Relaxed structures: F-43m AlP(110) on Pna21 MgSiN2(010)

4 cells of AlP(110) on 3 of MgSiN2(010), with [001] along [100]; the film is strained by −3.4% and −3.7% in the plane and +2.4% along its normal. The learned potential PET-MAD placed the film on the substrate, for up to three pairs of terminations. DFT then relaxed up to 6 Å on each side of the interface, with the rest of the substrate held and the rest of the film rigid, and the same atoms of each slab alone.

The interface (40 Al, 36 Mg, 72 N, 40 P and 36 Si atoms), relaxed in r2SCAN+rVV10:
224
Lattice="0 5.2609 0 -14.9217 0 0 0 0 51.2" pbc="T T F"
N -12.028 2.103 6.744
N -7.054 2.103 6.744
N -2.08 2.103 6.744
Mg -10.006 2.171 6.9
Mg -5.032 2.171 6.9
Mg -0.058 2.171 6.9
N -14.2 0.272 7.139
N -9.226 0.272 7.139
N -4.252 0.272 7.139
Si -12.575 0.647 7.236
Si -7.601 0.647 7.236
Si -2.627 0.647 7.236
N -11.72 4.99 8.367
N -6.746 4.99 8.367
N -1.772 4.99 8.367
Mg -12.447 3.116 8.477
Mg -7.473 3.116 8.477
Mg -2.499 3.116 8.477
Si -9.989 4.886 8.539
Si -5.016 4.886 8.539
Si -0.042 4.886 8.539
N -14.544 3.203 8.721
N -9.571 3.203 8.721
N -4.597 3.203 8.721
N -14.539 0.575 9.959
N -9.565 0.575 9.959
N -4.591 0.575 9.959
Si -10.015 2.266 10.137
Si -5.042 2.266 10.137
Si -0.068 2.266 10.137
Mg -12.431 0.452 10.202
Mg -7.457 0.452 10.202
Mg -2.483 0.452 10.202
N -11.742 2.385 10.331
N -6.768 2.385 10.331
N -1.794 2.385 10.331
N -14.225 2.888 11.564
N -9.251 2.888 11.564
N -4.277 2.888 11.564
Mg -9.95 4.82 11.742
Mg -4.976 4.82 11.742
Mg -0.003 4.82 11.742
Si -12.499 3 11.759
Si -7.525 3 11.759
Si -2.551 3 11.759
N -12.052 4.688 11.952
N -7.078 4.688 11.952
N -2.104 4.688 11.952
N -12.052 2.057 13.172
N -7.078 2.057 13.172
N -2.104 2.057 13.172
Si -12.499 0.37 13.365
Si -7.525 0.37 13.365
Si -2.551 0.37 13.365
Mg -9.95 2.189 13.382
Mg -4.976 2.189 13.382
Mg -0.003 2.189 13.382
N -14.228 0.257 13.557
N -9.254 0.257 13.557
N -4.28 0.257 13.557
N -11.741 5.004 14.79
N -6.767 5.004 14.79
N -1.793 5.004 14.79
Mg -12.437 3.072 14.965
Mg -7.463 3.072 14.965
Mg -2.489 3.072 14.965
Si -10.012 4.891 14.982
Si -5.038 4.891 14.982
Si -0.065 4.891 14.982
N -14.539 3.204 15.175
N -9.565 3.204 15.175
N -4.591 3.204 15.175
N -14.539 0.573 16.395
N -9.565 0.573 16.395
N -4.591 0.573 16.395
Mg -12.437 0.441 16.604
Mg -7.463 0.441 16.604
Mg -2.489 0.441 16.604
Si -10.012 2.261 16.587
Si -5.038 2.261 16.587
Si -0.065 2.261 16.587
N -11.741 2.373 16.78
N -6.767 2.373 16.78
N -1.793 2.373 16.78
N -14.228 2.888 18.012
N -9.254 2.888 18.012
N -4.28 2.888 18.012
Si -12.499 3 18.205
Si -7.525 3 18.205
Si -2.551 3 18.205
Mg -9.95 4.82 18.188
Mg -4.976 4.82 18.188
Mg -0.003 4.82 18.188
N -12.052 4.688 18.397
N -7.078 4.688 18.397
N -2.104 4.688 18.397
N -12.052 2.057 19.617
N -7.078 2.057 19.617
N -2.104 2.057 19.617
Si -12.501 0.384 19.799
Si -7.517 0.362 19.829
Si -2.558 0.364 19.809
Mg -9.956 2.19 19.798
Mg -0.008 2.186 19.792
Mg -4.977 2.174 19.861
N -4.288 0.213 20.034
N -14.229 0.277 19.971
N -9.244 0.28 19.986
N -1.796 4.996 21.215
N -11.746 5.053 21.235
N -6.763 4.992 21.292
Mg -12.422 3.123 21.38
Mg -2.485 3.076 21.404
Si -10.008 4.93 21.407
Si -0.068 4.901 21.38
Mg -7.468 3.03 21.496
N -14.549 3.219 21.517
N -9.594 3.231 21.516
Si -5.032 4.856 21.481
N -4.575 3.163 21.778
N -14.59 0.607 22.782
N -9.566 0.634 22.817
N -4.491 0.504 22.868
Si -0.051 2.307 22.942
Mg -2.385 0.436 23.047
Mg -12.507 0.567 22.992
Si -9.978 2.336 22.974
Mg -7.488 0.389 23.205
Si -4.975 2.129 23.152
N -1.775 2.388 23.189
N -11.704 2.453 23.222
N -6.669 2.276 23.428
N -9.148 3.176 24.181
N -14.228 3.029 24.261
Si -12.591 3.157 24.517
Mg -4.646 4.639 24.6
Mg -10.177 4.835 24.572
N -4.07 2.58 24.731
Si -2.26 2.968 24.72
Si -7.545 3.145 24.666
Mg -14.832 4.971 24.684
N -12.361 4.843 24.765
N -6.726 4.635 24.92
N -2.241 4.672 24.869
P -4.47 1.657 26.242
P -0.88 1.925 26.283
Al -6.539 0.395 26.42
Al -12.297 0.103 26.506
Al -2.472 0.339 26.479
P -11.802 2.351 26.566
Al -9.835 1.038 26.724
P -7.866 2.187 26.715
Al -0.613 3.132 28.302
P -13.741 4.715 28.338
Al -4.395 3.054 28.363
P -2.531 4.449 28.483
P -6.091 4.657 28.49
Al -11.851 3.38 28.634
Al -8.062 3.444 28.631
P -9.967 4.798 28.598
Al -13.711 0.617 30.423
Al -2.474 0.576 30.425
P -0.63 2.014 30.413
Al -6.18 0.643 30.484
P -11.845 2.009 30.509
P -8.047 2.036 30.495
P -4.32 1.985 30.458
Al -9.937 0.71 30.562
Al -11.813 3.275 32.462
Al -8.082 3.275 32.462
Al -4.352 3.275 32.462
Al -0.622 3.275 32.462
P -13.678 4.641 32.462
P -9.948 4.641 32.462
P -6.217 4.641 32.462
P -2.487 4.641 32.462
Al -13.678 0.644 34.44
Al -9.948 0.644 34.44
Al -6.217 0.644 34.44
Al -2.487 0.644 34.44
P -11.813 2.011 34.44
P -8.082 2.011 34.44
P -4.352 2.011 34.44
P -0.622 2.011 34.44
Al -11.813 3.275 36.418
Al -8.082 3.275 36.418
Al -4.352 3.275 36.418
Al -0.622 3.275 36.418
P -13.678 4.641 36.417
P -9.948 4.641 36.417
P -6.217 4.641 36.417
P -2.487 4.641 36.417
Al -13.678 0.644 38.396
Al -9.948 0.644 38.396
Al -6.217 0.644 38.396
Al -2.487 0.644 38.396
P -11.813 2.011 38.395
P -8.082 2.011 38.395
P -4.352 2.011 38.395
P -0.622 2.011 38.395
Al -11.814 3.296 40.341
Al -8.083 3.296 40.341
Al -4.353 3.296 40.341
Al -0.623 3.296 40.341
P -13.68 4.668 40.393
P -9.95 4.668 40.393
P -6.219 4.668 40.393
P -2.489 4.668 40.393
P -11.815 2.006 42.308
P -8.084 2.006 42.308
P -4.354 2.006 42.308
P -0.624 2.006 42.308
Al -13.679 0.631 42.441
Al -9.948 0.631 42.441
Al -6.218 0.631 42.441
Al -2.488 0.631 42.441
Al -11.816 3.681 43.9
Al -8.086 3.681 43.9
Al -4.355 3.681 43.9
Al -0.625 3.681 43.9
P -13.682 4.811 44.543
P -9.952 4.811 44.543
P -6.221 4.811 44.543
P -2.491 4.811 44.543

The strained slab of F-43m AlP(110) alone (40 Al and 40 P atoms), relaxed in r2SCAN+rVV10:
80
Lattice="0 5.2609 0 -14.9217 0 0 0 0 32" pbc="T T F"
P -11.829 2.101 6.86
P -8.098 2.101 6.859
P -4.369 2.101 6.86
P -0.637 2.101 6.86
Al -13.694 0.954 7.494
Al -9.963 0.954 7.493
Al -6.234 0.954 7.493
Al -2.503 0.954 7.493
Al -11.828 3.17 8.967
Al -8.098 3.17 8.966
Al -4.367 3.17 8.967
Al -0.637 3.17 8.967
P -13.693 4.551 9.098
P -9.963 4.551 9.098
P -6.232 4.551 9.098
P -2.502 4.551 9.098
P -11.828 1.954 11.019
P -8.098 1.954 11.019
P -4.367 1.954 11.019
P -0.637 1.954 11.019
Al -13.693 0.572 11.075
Al -9.963 0.572 11.074
Al -6.233 0.572 11.075
Al -2.502 0.572 11.075
Al -11.829 3.186 13.032
Al -8.098 3.186 13.032
Al -4.368 3.186 13.032
Al -0.637 3.186 13.032
P -13.694 4.552 13.031
P -9.963 4.552 13.031
P -6.233 4.552 13.031
P -2.502 4.552 13.031
Al -13.694 0.555 15.009
Al -9.963 0.555 15.009
Al -6.233 0.555 15.009
Al -2.502 0.555 15.009
P -11.829 1.922 15.009
P -8.098 1.922 15.009
P -4.368 1.922 15.009
P -0.637 1.922 15.009
Al -11.829 3.186 16.987
Al -8.098 3.186 16.987
Al -4.368 3.186 16.987
Al -0.637 3.186 16.987
P -13.694 4.552 16.987
P -9.963 4.552 16.987
P -6.233 4.552 16.987
P -2.502 4.552 16.987
Al -13.694 0.555 18.965
Al -9.963 0.555 18.965
Al -6.233 0.555 18.965
Al -2.502 0.555 18.965
P -11.829 1.922 18.965
P -8.098 1.922 18.965
P -4.368 1.922 18.965
P -0.637 1.922 18.965
Al -11.83 3.207 20.91
Al -8.099 3.207 20.91
Al -4.369 3.207 20.91
Al -0.638 3.207 20.91
P -13.696 4.579 20.962
P -9.965 4.579 20.962
P -6.235 4.579 20.962
P -2.505 4.579 20.962
P -11.83 1.917 22.877
P -8.1 1.917 22.877
P -4.37 1.917 22.877
P -0.639 1.917 22.877
Al -13.694 0.542 23.01
Al -9.964 0.542 23.01
Al -6.234 0.542 23.01
Al -2.503 0.542 23.01
Al -11.832 3.592 24.469
Al -8.101 3.592 24.469
Al -4.371 3.592 24.469
Al -0.64 3.592 24.469
P -13.698 4.721 25.113
P -9.967 4.721 25.113
P -6.237 4.721 25.113
P -2.506 4.721 25.113

The interface (40 Al, 36 Mg, 72 N, 40 P and 36 Si atoms), relaxed in r2SCAN+rVV10:
224
Lattice="0 5.2609 0 -14.9217 0 0 0 0 51.2" pbc="T T F"
N -14.253 2.891 6.633
N -9.279 2.891 6.633
N -4.306 2.891 6.633
Mg -9.999 4.757 6.789
Mg -5.025 4.757 6.789
Mg -0.051 4.757 6.789
Si -12.716 3.144 7.113
Si -7.742 3.144 7.113
Si -2.768 3.144 7.113
N -12.012 4.677 7.055
N -7.038 4.677 7.055
N -2.064 4.677 7.055
N -12.038 2.048 8.237
N -7.064 2.048 8.237
N -2.09 2.048 8.237
Si -12.505 0.367 8.422
Si -7.532 0.367 8.422
Si -2.558 0.367 8.422
Mg -9.982 2.175 8.406
Mg -5.009 2.175 8.406
Mg -0.035 2.175 8.406
N -14.232 0.256 8.608
N -9.258 0.256 8.608
N -4.284 0.256 8.608
N -11.746 5.019 9.861
N -6.772 5.019 9.861
N -1.798 5.019 9.861
Si -10.015 4.893 10.041
Si -5.041 4.893 10.041
Si -0.067 4.893 10.041
Mg -12.438 3.079 10.06
Mg -7.464 3.079 10.06
Mg -2.49 3.079 10.06
N -14.549 3.203 10.235
N -9.575 3.203 10.235
N -4.601 3.203 10.235
N -14.541 0.576 11.454
N -9.567 0.576 11.454
N -4.593 0.576 11.454
Mg -12.437 0.441 11.668
Mg -7.463 0.441 11.668
Mg -2.489 0.441 11.668
Si -10.012 2.261 11.652
Si -5.038 2.261 11.652
Si -0.065 2.261 11.652
N -11.741 2.373 11.844
N -6.767 2.373 11.844
N -1.793 2.373 11.844
N -14.228 2.888 13.076
N -9.254 2.888 13.076
N -4.28 2.888 13.076
Si -12.499 3 13.269
Si -7.525 3 13.269
Si -2.551 3 13.269
Mg -9.95 4.82 13.252
Mg -4.976 4.82 13.252
Mg -0.003 4.82 13.252
N -12.052 4.688 13.461
N -7.078 4.688 13.461
N -2.104 4.688 13.461
N -12.052 2.057 14.681
N -7.078 2.057 14.681
N -2.104 2.057 14.681
Si -12.499 0.37 14.874
Si -7.525 0.37 14.874
Si -2.551 0.37 14.874
Mg -9.95 2.189 14.891
Mg -4.976 2.189 14.891
Mg -0.003 2.189 14.891
N -14.228 0.257 15.066
N -9.254 0.257 15.066
N -4.28 0.257 15.066
N -11.741 5.004 16.299
N -6.767 5.004 16.299
N -1.793 5.004 16.299
Mg -12.437 3.072 16.475
Mg -7.463 3.072 16.475
Mg -2.489 3.072 16.475
Si -10.012 4.891 16.491
Si -5.038 4.891 16.491
Si -0.065 4.891 16.491
N -14.539 3.204 16.684
N -9.565 3.204 16.684
N -4.591 3.204 16.684
N -14.539 0.573 17.904
N -9.565 0.573 17.904
N -4.591 0.573 17.904
Mg -12.437 0.441 18.114
Mg -7.463 0.441 18.114
Mg -2.489 0.441 18.114
Si -10.012 2.261 18.097
Si -5.038 2.261 18.097
Si -0.065 2.261 18.097
N -11.741 2.373 18.289
N -6.767 2.373 18.289
N -1.793 2.373 18.289
N -14.228 2.888 19.522
N -9.254 2.888 19.522
N -4.28 2.888 19.522
Si -12.496 3 19.718
Si -7.523 2.999 19.727
Si -2.558 3.004 19.731
Mg -9.959 4.815 19.68
Mg -4.986 4.819 19.693
Mg -0.021 4.801 19.654
N -12.046 4.681 19.903
N -7.07 4.684 19.925
N -2.116 4.694 19.925
N -12.051 2.049 21.124
N -7.073 2.058 21.159
N -2.153 2.076 21.186
Si -12.515 0.364 21.311
Si -7.538 0.362 21.341
Mg -9.96 2.204 21.323
Mg -0.024 2.178 21.268
N -14.256 0.258 21.407
Si -2.576 0.364 21.35
Mg -4.955 2.208 21.351
N -4.309 0.231 21.51
N -9.269 0.264 21.455
Si -0.061 4.923 22.849
N -11.773 5.005 22.751
N -6.797 4.98 22.793
N -1.806 5.01 22.783
Mg -12.402 3.032 22.947
Si -10.04 4.996 22.916
Mg -7.574 3.029 22.969
N -14.483 3.253 23.014
Si -5.068 4.959 22.977
Mg -2.519 3.093 23.094
N -9.621 3.31 23.127
N -4.622 3.287 23.26
N -14.424 0.623 24.126
N -4.475 0.735 24.233
N -9.464 0.765 24.162
Si -0.06 2.155 24.178
Si -5.289 2.174 24.363
Si -10.131 2.277 24.406
Mg -12.504 0.3 24.662
Mg -7.585 0.28 24.68
Mg -2.466 0.521 24.675
N -11.785 2.207 24.764
N -6.901 2.229 24.826
N -1.54 2.382 24.902
P -9.674 3.842 26.394
Al -11.781 2.756 26.544
Al -7.597 2.768 26.522
P -13.639 4.094 26.543
Al -0.844 2.955 26.601
P -6.085 4.475 26.64
P -2.431 4.542 26.825
Al -4.255 3.313 27.221
Al -9.785 5.205 28.407
Al -13.611 0.068 28.527
P -11.663 1.353 28.461
P -7.987 1.465 28.49
P -0.447 1.631 28.562
Al -6.101 0.203 28.745
Al -2.321 0.352 28.834
P -4.26 1.616 28.765
Al -11.672 2.678 30.491
Al -8.009 2.71 30.537
P -9.836 4.123 30.532
Al -0.442 2.794 30.599
P -13.504 4.147 30.579
P -6.15 4.126 30.642
P -2.329 4.16 30.647
Al -4.234 2.869 30.709
Al -13.55 0.142 32.581
Al -9.82 0.142 32.581
Al -6.09 0.142 32.581
Al -2.359 0.142 32.581
P -11.685 1.509 32.58
P -7.955 1.509 32.58
P -4.224 1.509 32.58
P -0.494 1.509 32.58
Al -11.685 2.773 34.559
Al -7.955 2.773 34.559
Al -4.224 2.773 34.559
Al -0.494 2.773 34.559
P -13.55 4.139 34.558
P -9.82 4.139 34.558
P -6.09 4.139 34.558
P -2.359 4.139 34.558
Al -13.55 0.142 36.536
Al -9.82 0.142 36.536
Al -6.09 0.142 36.536
Al -2.359 0.142 36.536
P -11.685 1.509 36.536
P -7.955 1.509 36.536
P -4.224 1.509 36.536
P -0.494 1.509 36.536
Al -11.685 2.773 38.514
Al -7.955 2.773 38.514
Al -4.224 2.773 38.514
Al -0.494 2.773 38.514
P -13.55 4.139 38.514
P -9.82 4.139 38.514
P -6.09 4.139 38.514
P -2.359 4.139 38.514
Al -13.551 0.163 40.46
Al -9.821 0.163 40.46
Al -6.091 0.163 40.46
Al -2.36 0.163 40.46
P -11.687 1.536 40.512
P -7.957 1.536 40.512
P -4.226 1.536 40.512
P -0.496 1.536 40.512
P -13.552 4.134 42.426
P -9.822 4.134 42.426
P -6.091 4.134 42.426
P -2.361 4.134 42.426
Al -11.686 2.76 42.559
Al -7.956 2.76 42.559
Al -4.225 2.76 42.559
Al -0.495 2.76 42.559
Al -13.554 0.549 44.018
Al -9.823 0.549 44.018
Al -6.093 0.549 44.018
Al -2.362 0.549 44.018
P -11.689 1.678 44.661
P -7.959 1.678 44.661
P -4.228 1.678 44.661
P -0.498 1.678 44.661
